Relaxed structures: Pa-3 MgTe2(100) on Fm-3m CaTe(100)

2 cells of MgTe2(100) on 5 of CaTe(100), with [01-1] along [01-3]; the film is strained by +1.0% and +1.0% in the plane and −0.5% along its normal. The learned potential PET-MAD placed the film on the substrate, for up to three pairs of terminations. DFT then relaxed up to 6 Å on each side of the interface, with the rest of the substrate held and the rest of the film rigid, and the same atoms of each slab alone.

The interface (30 Ca, 28 Mg and 86 Te atoms), relaxed in r2SCAN+rVV10:
144
Lattice="4.497 8.994 0 -8.994 4.497 0 0 0 56" pbc="T T F"
Te -8.991 4.496 7.146
Te -4.494 4.496 7.146
Te 0.003 4.496 7.146
Te -4.494 8.993 7.146
Te 0.003 8.993 7.146
Ca -2.244 2.248 7.31
Ca -6.741 6.745 7.31
Ca -2.244 6.745 7.31
Ca 2.253 6.745 7.31
Ca -2.244 11.242 7.31
Te -2.246 2.25 10.403
Ca -8.987 4.5 10.351
Ca -4.49 4.5 10.351
Ca 0.007 4.5 10.351
Te -6.743 6.747 10.403
Te -2.246 6.747 10.403
Te 2.251 6.747 10.403
Ca -4.49 8.997 10.351
Ca 0.007 8.997 10.351
Te -2.246 11.244 10.403
Te 0 0 13.556
Ca -2.248 2.248 13.556
Te -4.497 4.497 13.556
Te 0 4.497 13.556
Ca -6.745 6.745 13.556
Ca -2.248 6.745 13.556
Ca 2.248 6.745 13.556
Te -4.497 8.994 13.556
Te 0 8.994 13.556
Ca -2.248 11.242 13.556
Ca 0 0 16.736
Te -2.248 2.248 16.736
Ca -4.497 4.497 16.736
Ca 0 4.497 16.736
Te -6.745 6.745 16.736
Te -2.248 6.745 16.736
Te 2.248 6.745 16.736
Ca -4.497 8.994 16.736
Ca 0 8.994 16.736
Te -2.248 11.242 16.736
Ca -2.259 2.238 19.856
Te -8.986 4.505 19.917
Te -4.515 4.473 19.911
Te 0.009 4.501 19.86
Ca -6.735 6.745 19.889
Ca -2.277 6.738 19.923
Te -4.511 9.015 19.928
Te -0.03 9.002 19.922
Ca 2.246 6.782 19.956
Ca -2.267 11.245 19.955
Ca 0.051 4.548 22.91
Te -2.14 2.198 22.991
Ca -4.444 4.404 23.057
Ca -8.929 4.513 23.084
Te -2.294 6.644 23.077
Te -6.671 6.787 23.064
Ca -0.1 8.937 23.066
Ca -4.521 9.047 23.088
Te 2.214 6.838 23.193
Te -2.269 11.256 23.263
Te -3.436 2.67 25.866
Te 0.751 1.583 25.954
Te -1.463 8.71 26.275
Te -5.289 9.145 26.344
Mg -0.98 3.836 27.048
Mg 1.272 8.716 27.115
Mg -5.554 6.407 27.217
Mg -3.155 10.926 27.231
Te 1.354 5.662 27.458
Te -2.504 6.46 27.585
Te -5.349 3.584 27.817
Te 4.063 8.743 27.759
Te 0.196 9.13 29.718
Te -1.542 3.066 29.751
Te -6.608 6.909 29.809
Te -3.813 9.831 29.766
Mg 2.288 5.292 30.436
Mg -2.172 7.442 30.423
Mg 0.073 0.698 30.512
Mg -4.443 3.004 30.502
Te -0.536 5.131 31.305
Te -4.53 5.857 31.304
Te 2.215 8.106 31.304
Te -2.785 11.876 31.305
Te 0.589 1.761 33.23
Te -3.407 2.483 33.233
Te -1.659 8.506 33.23
Te -5.655 9.228 33.233
Mg -1.051 4.119 34.025
Mg -5.547 6.364 34.019
Mg 1.199 8.612 34.019
Mg -3.299 10.865 34.025
Te -5.439 3.501 34.813
Te 1.307 5.75 34.813
Te -2.684 6.476 34.806
Te 4.061 8.724 34.806
Te -1.561 3.1 36.738
Te -6.563 6.872 36.733
Te 0.182 9.121 36.733
Te -3.809 9.845 36.738
Mg 0.078 0.742 37.523
Mg -4.421 2.99 37.526
Mg 2.325 5.239 37.526
Mg -2.17 7.488 37.523
Te -0.536 5.131 38.315
Te -4.53 5.857 38.315
Te 2.215 8.106 38.315
Te -2.785 11.876 38.315
Te 0.589 1.761 40.24
Te -3.407 2.483 40.243
Te -1.659 8.506 40.24
Te -5.655 9.228 40.243
Mg -1.051 4.119 41.035
Mg -5.547 6.364 41.029
Mg 1.199 8.612 41.029
Mg -3.299 10.865 41.035
Te -5.439 3.501 41.823
Te 1.307 5.75 41.823
Te -2.684 6.476 41.817
Te 4.061 8.724 41.817
Te -1.561 3.1 43.748
Te -6.563 6.872 43.743
Te 0.182 9.121 43.743
Te -3.809 9.845 43.748
Mg 0.091 0.798 44.574
Mg -4.379 2.96 44.577
Mg 2.366 5.209 44.577
Mg -2.158 7.543 44.574
Te -0.513 5.164 45.25
Te -4.49 5.851 45.25
Te 2.256 8.099 45.25
Te -2.761 11.909 45.25
Te 0.5 1.739 47.393
Te -3.48 2.455 47.396
Te -1.748 8.485 47.393
Te -5.728 9.2 47.396
Mg -1.132 4.245 47.834
Mg -5.541 6.215 47.834
Mg 1.205 8.463 47.834
Mg -3.381 10.99 47.834
Te -5.592 3.489 48.886
Te 1.154 5.737 48.886
Te -2.813 6.391 48.885
Te 3.932 8.64 48.885

The strained slab of Pa-3 MgTe2(100) alone (28 Mg and 56 Te atoms), relaxed in r2SCAN+rVV10:
84
Lattice="4.497 8.994 0 -8.994 4.497 0 0 0 35.84" pbc="T T F"
Te 0.734 1.825 6.528
Te -3.247 2.529 6.529
Te -1.514 8.571 6.528
Te -5.496 9.275 6.529
Mg -0.935 3.977 7.593
Mg -5.54 6.551 7.592
Mg 1.205 8.8 7.593
Mg -3.183 10.723 7.593
Te -5.352 3.539 8.039
Te 1.393 5.787 8.04
Te -2.592 6.501 8.039
Te 4.154 8.749 8.039
Te -1.56 3.071 10.189
Te -6.586 6.905 10.187
Te 0.159 9.154 10.187
Te -3.808 9.816 10.19
Mg 0.077 0.699 10.865
Mg -4.449 3.038 10.865
Mg 2.297 5.286 10.865
Mg -2.171 7.445 10.864
Te -0.529 5.14 11.7
Te -4.523 5.867 11.699
Te 2.223 8.115 11.699
Te -2.777 11.886 11.7
Te 0.596 1.77 13.625
Te -3.399 2.492 13.628
Te -1.652 8.516 13.625
Te -5.648 9.238 13.628
Mg -1.043 4.129 14.419
Mg -5.54 6.373 14.414
Mg 1.206 8.622 14.414
Mg -3.292 10.875 14.419
Te -5.431 3.511 15.208
Te 1.314 5.759 15.208
Te -2.677 6.486 15.201
Te 4.069 8.734 15.201
Te -1.554 3.109 17.133
Te -6.556 6.882 17.128
Te 0.19 9.131 17.128
Te -3.802 9.855 17.133
Mg 0.086 0.752 17.918
Mg -4.413 3 17.921
Mg 2.332 5.248 17.921
Mg -2.163 7.498 17.918
Te -0.529 5.14 18.71
Te -4.523 5.867 18.709
Te 2.223 8.115 18.709
Te -2.777 11.886 18.71
Te 0.596 1.77 20.635
Te -3.399 2.492 20.638
Te -1.652 8.516 20.635
Te -5.648 9.238 20.638
Mg -1.043 4.129 21.43
Mg -5.54 6.373 21.424
Mg 1.206 8.622 21.424
Mg -3.292 10.875 21.43
Te -5.431 3.511 22.218
Te 1.314 5.759 22.218
Te -2.677 6.486 22.212
Te 4.069 8.734 22.212
Te -1.554 3.109 24.143
Te -6.556 6.882 24.138
Te 0.19 9.131 24.138
Te -3.802 9.855 24.143
Mg 0.098 0.808 24.969
Mg -4.372 2.97 24.972
Mg 2.374 5.219 24.972
Mg -2.15 7.553 24.969
Te -0.505 5.173 25.645
Te -4.482 5.86 25.645
Te 2.263 8.109 25.645
Te -2.754 11.919 25.645
Te 0.507 1.749 27.788
Te -3.472 2.465 27.791
Te -1.741 8.495 27.788
Te -5.721 9.21 27.791
Mg -1.125 4.254 28.228
Mg -5.533 6.224 28.228
Mg 1.212 8.473 28.228
Mg -3.374 11 28.228
Te -5.584 3.499 29.281
Te 1.161 5.747 29.281
Te -2.806 6.401 29.28
Te 3.94 8.649 29.28
